Relaxed structures: Pm-3m Ni3Si(110) on Fm-3m MgO(100)

3 cells of Ni3Si(110) on 6 of MgO(100), with [1-11] along [011]; the film is strained by +4.8% and −1.2% in the plane and −0.9% along its normal. The learned potential PET-MAD placed the film on the substrate, for up to three pairs of terminations. DFT then relaxed up to 6 Å on each side of the interface, with the rest of the substrate held and the rest of the film rigid, and the same atoms of each slab alone.

The interface (54 Mg, 45 Ni, 54 O and 15 Si atoms), relaxed in r2SCAN+rVV10:
168
Lattice="5.9181 0 0 0 8.8772 0 0 0 44.8" pbc="T T F"
Mg 2.956 0 7.286
Mg 5.915 0 7.286
O 1.477 1.479 7.27
O 4.436 1.479 7.27
Mg 2.956 2.959 7.286
Mg 5.915 2.959 7.286
O 1.477 4.438 7.27
O 4.436 4.438 7.27
Mg 2.956 5.918 7.286
Mg 5.915 5.918 7.286
O 1.477 7.397 7.27
O 4.436 7.397 7.27
O 2.956 -0.001 9.393
O 5.915 -0.001 9.393
Mg 1.477 1.479 9.374
Mg 4.436 1.479 9.374
O 2.956 2.958 9.393
O 5.915 2.958 9.393
Mg 1.477 4.439 9.374
Mg 4.436 4.439 9.374
O 2.956 5.918 9.393
O 5.915 5.918 9.393
Mg 1.477 7.397 9.374
Mg 4.436 7.397 9.374
Mg 2.957 0 11.468
Mg 5.916 0 11.468
O 1.478 1.479 11.486
O 4.437 1.479 11.486
Mg 2.957 2.959 11.468
Mg 5.916 2.959 11.468
O 1.478 4.438 11.486
O 4.437 4.438 11.486
Mg 2.957 5.918 11.468
Mg 5.916 5.918 11.468
O 1.478 7.397 11.486
O 4.437 7.397 11.486
O 0 0 13.569
O 2.959 0 13.569
Mg 1.48 1.48 13.569
Mg 4.439 1.48 13.569
O 0 2.959 13.569
O 2.959 2.959 13.569
Mg 1.48 4.439 13.569
Mg 4.439 4.439 13.569
O 0 5.918 13.569
O 2.959 5.918 13.569
Mg 1.48 7.398 13.569
Mg 4.439 7.398 13.569
Mg 0 0 15.661
Mg 2.959 0 15.661
O 1.48 1.48 15.661
O 4.439 1.48 15.661
Mg 0 2.959 15.661
Mg 2.959 2.959 15.661
O 1.48 4.439 15.661
O 4.439 4.439 15.661
Mg 0 5.918 15.661
Mg 2.959 5.918 15.661
O 1.48 7.398 15.661
O 4.439 7.398 15.661
O 0 0 17.753
O 2.959 0 17.753
Mg 1.48 1.48 17.753
Mg 4.439 1.48 17.753
O 0 2.959 17.753
O 2.959 2.959 17.753
Mg 1.48 4.439 17.753
Mg 4.439 4.439 17.753
O 0 5.918 17.753
O 2.959 5.918 17.753
Mg 1.48 7.398 17.753
Mg 4.439 7.398 17.753
O 1.48 1.479 19.849
O 4.439 1.479 19.849
Mg 0 2.962 19.85
Mg 2.957 2.961 19.852
O 1.479 4.439 19.852
O 4.438 4.442 19.854
Mg 0.002 5.918 19.855
Mg 2.96 5.919 19.856
O 1.482 7.397 19.852
O 4.441 7.394 19.855
Mg 0.003 8.873 19.853
Mg 2.96 8.873 19.851
Mg 1.473 1.476 21.945
Mg 4.442 1.477 21.925
O 5.91 2.961 21.947
O 2.968 8.875 21.946
O 2.955 2.96 21.95
Mg 1.476 4.444 21.95
Mg 4.436 4.448 21.957
O 0.022 5.917 21.967
O 2.946 5.918 21.968
Mg 1.485 7.393 21.955
Mg 4.453 7.39 21.963
O 0.004 8.874 21.955
Mg 2.986 0.02 24.023
O 1.467 1.473 23.983
Mg 5.887 2.943 24.041
Mg 2.945 2.962 24.048
O 4.428 4.438 24.008
O 4.469 7.403 24.013
Mg 0.006 0.004 24.11
O 4.435 1.48 24.066
O 1.454 4.433 24.106
Mg 3.026 5.914 24.121
Mg 5.875 5.913 24.13
O 1.518 7.394 24.109
Ni 4.201 1.638 26.019
Ni 1.429 3.964 26.018
Ni 1.773 7.728 26.016
Ni 1.746 1.381 26.923
Ni 3.669 4.162 27.046
Si 5.697 2.846 27.141
Si 3.62 8.64 27.117
Si 1.67 5.82 27.189
Ni 5.591 7.294 27.159
Ni 5.638 0.669 28.111
Ni 5.649 5.002 28.138
Ni 3.617 6.469 28.167
Ni 3.645 2.022 28.264
Ni 1.715 3.528 28.303
Ni 1.668 8.053 28.296
Si 1.679 1.324 29.411
Si 3.671 4.289 29.435
Ni 5.626 2.808 29.478
Ni 1.676 5.769 29.487
Si 5.629 7.229 29.475
Ni 3.711 8.689 29.456
Ni 5.648 0.588 30.644
Ni 3.642 2.066 30.649
Ni 5.608 5.037 30.615
Ni 1.677 3.554 30.704
Ni 3.655 6.502 30.664
Ni 1.695 8.001 30.662
Ni 1.691 1.325 31.868
Si 5.636 2.804 31.868
Ni 3.664 4.284 31.868
Si 1.691 5.763 31.868
Ni 5.636 7.243 31.868
Si 3.664 8.722 31.868
Ni 3.691 2.039 33.031
Ni 5.664 4.998 33.031
Ni 1.718 7.958 33.031
Ni 5.668 0.557 33.119
Ni 1.723 3.516 33.119
Ni 3.695 6.475 33.119
Si 1.676 1.328 34.281
Ni 5.644 2.802 34.256
Si 3.648 4.287 34.281
Ni 1.698 5.761 34.256
Si 5.621 7.246 34.281
Ni 3.671 8.72 34.256
Ni 3.586 2.138 35.388
Ni 5.559 5.097 35.388
Ni 1.613 8.056 35.388
Ni 5.569 0.647 35.616
Ni 1.624 3.606 35.616
Ni 3.596 6.565 35.616
Si 5.659 2.772 36.592
Si 1.713 5.731 36.592
Si 3.686 8.691 36.592
Ni 1.721 1.308 36.659
Ni 3.694 4.267 36.659
Ni 5.666 7.226 36.659
Ni 4 1.753 37.629
Ni 0.055 4.712 37.629
Ni 2.027 7.671 37.629

The strained slab of Pm-3m Ni3Si(110) alone (45 Ni and 15 Si atoms), relaxed in r2SCAN+rVV10:
60
Lattice="5.9181 0 0 0 8.8772 0 0 0 25.6" pbc="T T F"
Ni 3.84 1.95 7.001
Ni 1.634 3.528 7.001
Ni 2.078 7.655 7.09
Ni 1.726 1.256 7.993
Si 1.739 5.642 8.021
Si 5.673 2.797 8.057
Ni 3.691 4.22 8.07
Ni 5.723 7.271 8.076
Si 3.757 8.731 8.063
Ni 5.635 0.656 9.095
Ni 5.691 4.986 9.076
Ni 3.663 6.515 9.08
Ni 3.644 2.032 9.277
Ni 1.725 3.494 9.3
Ni 1.683 8.047 9.304
Si 1.702 1.302 10.427
Ni 5.641 2.804 10.435
Si 3.692 4.3 10.421
Ni 1.719 5.758 10.391
Si 5.651 7.21 10.407
Ni 3.726 8.68 10.43
Ni 5.674 0.571 11.611
Ni 3.676 2.055 11.629
Ni 5.652 5.036 11.565
Ni 3.685 6.479 11.607
Ni 1.722 7.963 11.641
Ni 1.697 3.547 11.675
Ni 1.719 1.31 12.831
Si 5.664 2.79 12.831
Ni 3.691 4.269 12.831
Si 1.719 5.749 12.831
Ni 5.664 7.228 12.831
Si 3.691 8.708 12.831
Ni 3.719 2.025 13.993
Ni 5.691 4.984 13.993
Ni 1.746 7.943 13.993
Ni 5.696 0.542 14.081
Ni 1.75 3.501 14.081
Ni 3.723 6.46 14.081
Si 1.703 1.314 15.243
Ni 5.671 2.788 15.218
Si 3.676 4.273 15.243
Ni 1.726 5.747 15.218
Si 5.649 7.232 15.243
Ni 3.699 8.706 15.218
Ni 3.614 2.124 16.35
Ni 5.586 5.083 16.35
Ni 1.641 8.042 16.35
Ni 5.597 0.633 16.578
Ni 1.651 3.592 16.578
Ni 3.624 6.551 16.578
Ni 1.749 1.294 17.621
Si 5.686 2.758 17.554
Ni 3.721 4.253 17.621
Si 1.741 5.717 17.554
Ni 5.694 7.212 17.621
Si 3.714 8.676 17.554
Ni 4.028 1.739 18.591
Ni 0.082 4.698 18.591
Ni 2.055 7.657 18.591

The interface (54 Mg, 45 Ni, 54 O and 15 Si atoms), relaxed in r2SCAN+rVV10:
168
Lattice="5.9181 0 0 0 8.8772 0 0 0 43.2" pbc="T T F"
Mg 2.956 0 6.826
Mg 5.915 0 6.826
O 1.477 1.479 6.81
O 4.436 1.479 6.81
Mg 2.956 2.959 6.826
Mg 5.915 2.959 6.826
O 1.477 4.438 6.81
O 4.436 4.438 6.81
Mg 2.956 5.918 6.826
Mg 5.915 5.918 6.826
O 1.477 7.397 6.81
O 4.436 7.397 6.81
O 2.956 -0.001 8.933
O 5.915 -0.001 8.933
Mg 1.477 1.479 8.914
Mg 4.436 1.479 8.914
O 2.956 2.958 8.933
O 5.915 2.958 8.933
Mg 1.477 4.439 8.914
Mg 4.436 4.439 8.914
O 2.956 5.918 8.933
O 5.915 5.918 8.933
Mg 1.477 7.397 8.914
Mg 4.436 7.397 8.914
Mg 2.957 0 11.009
Mg 5.916 0 11.009
O 1.478 1.479 11.026
O 4.437 1.479 11.026
Mg 2.957 2.959 11.009
Mg 5.916 2.959 11.009
O 1.478 4.438 11.026
O 4.437 4.438 11.026
Mg 2.957 5.918 11.009
Mg 5.916 5.918 11.009
O 1.478 7.397 11.026
O 4.437 7.397 11.026
O 0 0 13.109
O 2.959 0 13.109
Mg 1.48 1.48 13.109
Mg 4.439 1.48 13.109
O 0 2.959 13.109
O 2.959 2.959 13.109
Mg 1.48 4.439 13.109
Mg 4.439 4.439 13.109
O 0 5.918 13.109
O 2.959 5.918 13.109
Mg 1.48 7.398 13.109
Mg 4.439 7.398 13.109
Mg 0 0 15.201
Mg 2.959 0 15.201
O 1.48 1.48 15.201
O 4.439 1.48 15.201
Mg 0 2.959 15.201
Mg 2.959 2.959 15.201
O 1.48 4.439 15.201
O 4.439 4.439 15.201
Mg 0 5.918 15.201
Mg 2.959 5.918 15.201
O 1.48 7.398 15.201
O 4.439 7.398 15.201
O 0 0 17.294
O 2.959 0 17.294
Mg 1.48 1.48 17.294
Mg 4.439 1.48 17.294
O 0 2.959 17.294
O 2.959 2.959 17.294
Mg 1.48 4.439 17.294
Mg 4.439 4.439 17.294
O 0 5.918 17.294
O 2.959 5.918 17.294
Mg 1.48 7.398 17.294
Mg 4.439 7.398 17.294
O 1.483 1.479 19.388
O 4.441 1.48 19.387
Mg 0 2.961 19.391
Mg 2.965 2.964 19.393
O 1.479 4.44 19.396
O 4.441 4.446 19.394
Mg 0 5.923 19.397
Mg 2.957 5.917 19.394
O 1.48 7.397 19.393
O 4.436 7.39 19.392
Mg 2.963 8.873 19.391
Mg 5.915 8.871 19.39
Mg 1.494 1.477 21.466
Mg 4.447 1.475 21.48
O 2.983 2.97 21.489
O 5.917 2.963 21.484
Mg 1.469 4.434 21.496
Mg 4.452 4.444 21.495
O 0.003 5.931 21.519
O 2.94 5.913 21.511
Mg 1.481 7.41 21.495
Mg 4.419 7.391 21.506
O 2.974 8.871 21.485
O 5.905 8.861 21.475
Mg 0.018 0.009 23.539
O 1.51 1.481 23.453
O 4.498 1.451 23.64
Mg 0.035 2.91 23.618
Mg 2.955 2.927 23.587
O 1.477 4.433 23.626
O 4.459 4.439 23.566
Mg 2.921 5.893 23.605
O 1.445 7.441 23.643
O 4.369 7.381 23.634
Mg 2.962 0.045 23.667
Mg 0.006 5.981 23.669
Ni 4.713 4.689 25.507
Ni 5.095 1.133 25.707
Ni 1.265 4.14 25.663
Ni 3.648 7.088 25.741
Ni 1.333 8.297 25.727
Ni 3.206 2.765 26.108
Si 1.265 1.699 26.763
Ni 3.199 0.404 26.921
Si 3.127 4.963 26.948
Ni 1.259 6.268 26.905
Si 5.319 7.87 26.927
Ni 5.404 3.116 27.056
Ni 5.193 5.471 27.915
Ni 5.251 0.969 28.1
Ni 1.382 4.037 28.065
Ni 3.287 7.043 28.08
Ni 1.312 8.456 28.122
Ni 3.376 2.5 28.322
Si 3.27 0.329 29.329
Ni 1.276 1.833 29.274
Si 5.268 3.352 29.349
Ni 3.287 4.802 29.327
Si 1.297 6.228 29.284
Ni 5.267 7.675 29.315
Ni 5.225 1.09 30.503
Ni 1.297 4.047 30.503
Ni 5.264 5.512 30.481
Ni 3.262 7.009 30.513
Ni 1.294 8.497 30.525
Ni 3.234 2.573 30.607
Ni 3.271 0.341 31.725
Si 1.298 1.821 31.725
Ni 5.244 3.3 31.725
Si 3.271 4.78 31.725
Ni 1.298 6.259 31.725
Si 5.244 7.739 31.725
Ni 5.237 1.081 32.936
Ni 3.278 2.559 32.938
Ni 1.292 4.04 32.936
Ni 5.25 5.518 32.938
Ni 3.265 6.999 32.936
Ni 1.305 8.477 32.938
Si 3.273 0.341 34.135
Ni 1.298 1.822 34.08
Si 5.246 3.3 34.135
Ni 3.271 4.781 34.08
Si 1.3 6.259 34.135
Ni 5.243 7.74 34.08
Ni 5.256 1.077 35.397
Ni 3.253 2.568 35.4
Ni 1.311 4.036 35.397
Ni 5.226 5.527 35.4
Ni 3.284 6.995 35.397
Ni 1.28 8.486 35.4
Ni 3.268 0.343 36.442
Si 1.296 1.823 36.371
Ni 5.241 3.302 36.442
Si 3.268 4.782 36.371
Ni 1.296 6.261 36.442
Si 5.241 7.741 36.371

The strained slab of Pm-3m Ni3Si(110) alone (45 Ni and 15 Si atoms), relaxed in r2SCAN+rVV10:
60
Lattice="5.9181 0 0 0 8.8772 0 0 0 24" pbc="T T F"
Ni 5.281 1.094 6.684
Ni 3.244 2.562 6.684
Ni 1.336 4.053 6.684
Ni 5.217 5.521 6.684
Ni 3.309 7.012 6.684
Ni 1.272 8.48 6.684
Si 1.304 1.828 7.712
Si 3.277 4.787 7.712
Si 5.249 7.746 7.712
Ni 3.276 0.348 7.794
Ni 5.249 3.307 7.794
Ni 1.304 6.266 7.794
Ni 5.246 1.088 9.008
Ni 3.28 2.565 9.008
Ni 1.301 4.047 9.008
Ni 5.253 5.524 9.008
Ni 3.274 7.006 9.008
Ni 1.307 8.483 9.008
Si 3.277 0.347 10.188
Ni 1.304 1.827 10.176
Si 5.249 3.307 10.188
Ni 3.277 4.786 10.176
Si 1.304 6.266 10.188
Ni 5.249 7.745 10.176
Ni 5.247 1.088 11.4
Ni 3.278 2.566 11.401
Ni 1.302 4.047 11.4
Ni 5.251 5.526 11.401
Ni 3.275 7.006 11.4
Ni 1.305 8.485 11.401
Ni 3.277 0.347 12.597
Si 1.304 1.827 12.597
Ni 5.25 3.306 12.597
Si 3.277 4.786 12.597
Ni 1.304 6.265 12.597
Si 5.25 7.745 12.597
Ni 5.243 1.087 13.807
Ni 3.283 2.565 13.809
Ni 1.298 4.046 13.807
Ni 5.256 5.524 13.809
Ni 3.27 7.005 13.807
Ni 1.311 8.483 13.809
Si 3.279 0.347 15.006
Ni 1.303 1.827 14.951
Si 5.251 3.306 15.006
Ni 3.276 4.787 14.951
Si 1.306 6.265 15.006
Ni 5.249 7.746 14.951
Ni 5.262 1.083 16.269
Ni 3.259 2.574 16.272
Ni 1.317 4.042 16.269
Ni 5.231 5.533 16.272
Ni 3.289 7.001 16.269
Ni 1.286 8.492 16.272
Si 1.301 1.829 17.242
Si 3.274 4.788 17.242
Si 5.247 7.747 17.242
Ni 3.274 0.349 17.314
Ni 5.247 3.308 17.314
Ni 1.301 6.267 17.314

The interface (54 Mg, 45 Ni, 54 O and 15 Si atoms), relaxed in r2SCAN+rVV10:
168
Lattice="5.9181 0 0 0 8.8772 0 0 0 43.2" pbc="T T F"
Mg 2.956 0 6.632
Mg 5.915 0 6.632
O 1.477 1.479 6.616
O 4.436 1.479 6.616
Mg 2.956 2.959 6.632
Mg 5.915 2.959 6.632
O 1.477 4.438 6.616
O 4.436 4.438 6.616
Mg 2.956 5.918 6.632
Mg 5.915 5.918 6.632
O 1.477 7.397 6.616
O 4.436 7.397 6.616
O 2.956 -0.001 8.739
O 5.915 -0.001 8.739
Mg 1.477 1.479 8.72
Mg 4.436 1.479 8.72
O 2.956 2.958 8.739
O 5.915 2.958 8.739
Mg 1.477 4.439 8.72
Mg 4.436 4.439 8.72
O 2.956 5.918 8.739
O 5.915 5.918 8.739
Mg 1.477 7.397 8.72
Mg 4.436 7.397 8.72
Mg 2.957 0 10.815
Mg 5.916 0 10.815
O 1.478 1.479 10.832
O 4.437 1.479 10.832
Mg 2.957 2.959 10.815
Mg 5.916 2.959 10.815
O 1.478 4.438 10.832
O 4.437 4.438 10.832
Mg 2.957 5.918 10.815
Mg 5.916 5.918 10.815
O 1.478 7.397 10.832
O 4.437 7.397 10.832
O 0 0 12.915
O 2.959 0 12.915
Mg 1.48 1.48 12.915
Mg 4.439 1.48 12.915
O 0 2.959 12.915
O 2.959 2.959 12.915
Mg 1.48 4.439 12.915
Mg 4.439 4.439 12.915
O 0 5.918 12.915
O 2.959 5.918 12.915
Mg 1.48 7.398 12.915
Mg 4.439 7.398 12.915
Mg 0 0 15.007
Mg 2.959 0 15.007
O 1.48 1.48 15.007
O 4.439 1.48 15.007
Mg 0 2.959 15.007
Mg 2.959 2.959 15.007
O 1.48 4.439 15.007
O 4.439 4.439 15.007
Mg 0 5.918 15.007
Mg 2.959 5.918 15.007
O 1.48 7.398 15.007
O 4.439 7.398 15.007
O 0 0 17.1
O 2.959 0 17.1
Mg 1.48 1.48 17.1
Mg 4.439 1.48 17.1
O 0 2.959 17.1
O 2.959 2.959 17.1
Mg 1.48 4.439 17.1
Mg 4.439 4.439 17.1
O 0 5.918 17.1
O 2.959 5.918 17.1
Mg 1.48 7.398 17.1
Mg 4.439 7.398 17.1
Mg 0.002 -0.001 19.197
Mg 2.961 0 19.199
O 1.48 1.479 19.199
O 4.439 1.477 19.197
Mg 0 2.958 19.198
Mg 2.959 2.96 19.198
O 1.479 4.436 19.198
O 4.44 4.441 19.198
Mg 0.003 5.92 19.199
Mg 2.96 5.917 19.198
O 1.482 7.402 19.198
O 4.44 7.399 19.198
O 0.002 0.001 21.305
O 2.965 0.003 21.311
Mg 1.48 1.482 21.302
Mg 4.436 1.48 21.289
O 5.905 2.949 21.299
O 2.965 2.955 21.293
Mg 1.47 4.437 21.298
Mg 4.447 4.442 21.298
O 0.017 5.929 21.296
O 2.952 5.92 21.292
Mg 1.493 7.398 21.295
Mg 4.441 7.394 21.302
O 1.47 1.48 23.357
Mg 0.007 2.957 23.441
Mg 2.953 2.975 23.375
O 1.465 4.443 23.392
O 4.437 4.438 23.366
Mg 2.968 5.901 23.391
Mg 5.916 5.923 23.425
O 4.463 7.399 23.359
Mg 0.006 8.874 23.379
Mg 2.962 0.004 23.452
O 4.42 1.487 23.528
O 1.521 7.39 23.503
Ni 4.178 1.479 25.744
Ni 2.083 7.422 25.815
Ni 0.22 4.441 25.998
Si 2.161 2.938 26.148
Si 4.147 5.937 26.123
Si 0.186 0.023 26.191
Ni 2.186 0.755 27.034
Ni 4.129 3.7 27.047
Ni 4.109 8.131 27.025
Ni 0.192 2.219 27.052
Ni 2.196 5.198 27.051
Ni 0.171 6.67 27.061
Si 4.136 1.491 28.215
Si 2.162 7.399 28.24
Si 0.191 4.454 28.318
Ni 0.187 0.009 28.404
Ni 2.161 2.971 28.393
Ni 4.139 5.927 28.39
Ni 2.174 0.751 29.507
Ni 0.177 2.232 29.514
Ni 4.141 3.707 29.513
Ni 2.155 5.193 29.513
Ni 0.201 6.669 29.518
Ni 4.121 8.148 29.504
Ni 4.136 1.486 30.704
Ni 0.191 4.448 30.722
Ni 2.163 7.412 30.71
Si 0.19 0.012 30.771
Si 2.163 2.964 30.764
Si 4.136 5.933 30.761
Ni 2.163 0.75 31.93
Ni 0.191 2.23 31.93
Ni 4.136 3.709 31.93
Ni 2.163 5.189 31.93
Ni 0.191 6.668 31.93
Ni 4.136 8.148 31.93
Ni 0.191 0.011 33.139
Si 4.138 1.49 33.135
Ni 2.164 2.97 33.139
Si 0.192 4.449 33.135
Ni 4.136 5.929 33.139
Si 2.165 7.408 33.135
Ni 2.164 0.753 34.314
Ni 0.187 2.231 34.312
Ni 4.137 3.712 34.314
Ni 2.159 5.19 34.312
Ni 0.191 6.671 34.314
Ni 4.132 8.149 34.312
Ni 4.136 1.491 35.518
Ni 0.19 4.45 35.518
Ni 2.163 7.409 35.518
Si 0.194 0.012 35.612
Si 2.167 2.971 35.612
Si 4.139 5.93 35.612
Ni 2.125 0.75 36.644
Ni 0.234 2.228 36.64
Ni 4.098 3.709 36.644
Ni 2.207 5.187 36.64
Ni 0.152 6.668 36.644
Ni 4.18 8.146 36.64

The strained slab of Pm-3m Ni3Si(110) alone (45 Ni and 15 Si atoms), relaxed in r2SCAN+rVV10:
60
Lattice="5.9181 0 0 0 8.8772 0 0 0 24" pbc="T T F"
Ni 4.149 1.496 6.661
Ni 0.203 4.455 6.661
Ni 2.176 7.414 6.661
Si 0.203 0.017 6.768
Si 2.176 2.975 6.768
Si 4.149 5.935 6.768
Ni 2.163 0.763 7.715
Ni 0.215 2.228 7.715
Ni 4.136 3.722 7.715
Ni 2.188 5.188 7.715
Ni 0.191 6.681 7.715
Ni 4.161 8.147 7.715
Ni 0.203 0.016 9.045
Si 4.149 1.496 8.986
Ni 2.176 2.975 9.045
Si 0.204 4.455 8.986
Ni 4.149 5.934 9.045
Si 2.176 7.414 8.986
Ni 2.182 0.753 10.18
Ni 0.198 2.237 10.181
Ni 4.155 3.712 10.18
Ni 2.171 5.196 10.181
Ni 0.209 6.671 10.18
Ni 4.143 8.155 10.181
Si 0.204 0.016 11.43
Ni 4.149 1.495 11.39
Si 2.176 2.975 11.43
Ni 0.203 4.454 11.39
Si 4.149 5.934 11.43
Ni 2.176 7.413 11.39
Ni 2.176 0.756 12.601
Ni 0.203 2.235 12.601
Ni 4.148 3.715 12.601
Ni 2.176 5.194 12.601
Ni 0.203 6.674 12.601
Ni 4.148 8.153 12.601
Ni 0.203 0.016 13.81
Si 4.15 1.495 13.806
Ni 2.176 2.975 13.81
Si 0.205 4.455 13.806
Ni 4.149 5.934 13.81
Si 2.177 7.414 13.806
Ni 2.176 0.758 14.985
Ni 0.199 2.236 14.983
Ni 4.149 3.717 14.985
Ni 2.172 5.195 14.983
Ni 0.204 6.677 14.985
Ni 4.144 8.155 14.983
Ni 4.148 1.496 16.189
Ni 0.203 4.456 16.189
Ni 2.175 7.415 16.189
Si 0.206 0.017 16.283
Si 2.179 2.976 16.283
Si 4.152 5.935 16.283
Ni 2.137 0.756 17.315
Ni 0.246 2.234 17.311
Ni 4.11 3.715 17.315
Ni 2.219 5.193 17.311
Ni 0.165 6.674 17.315
Ni 4.192 8.152 17.311
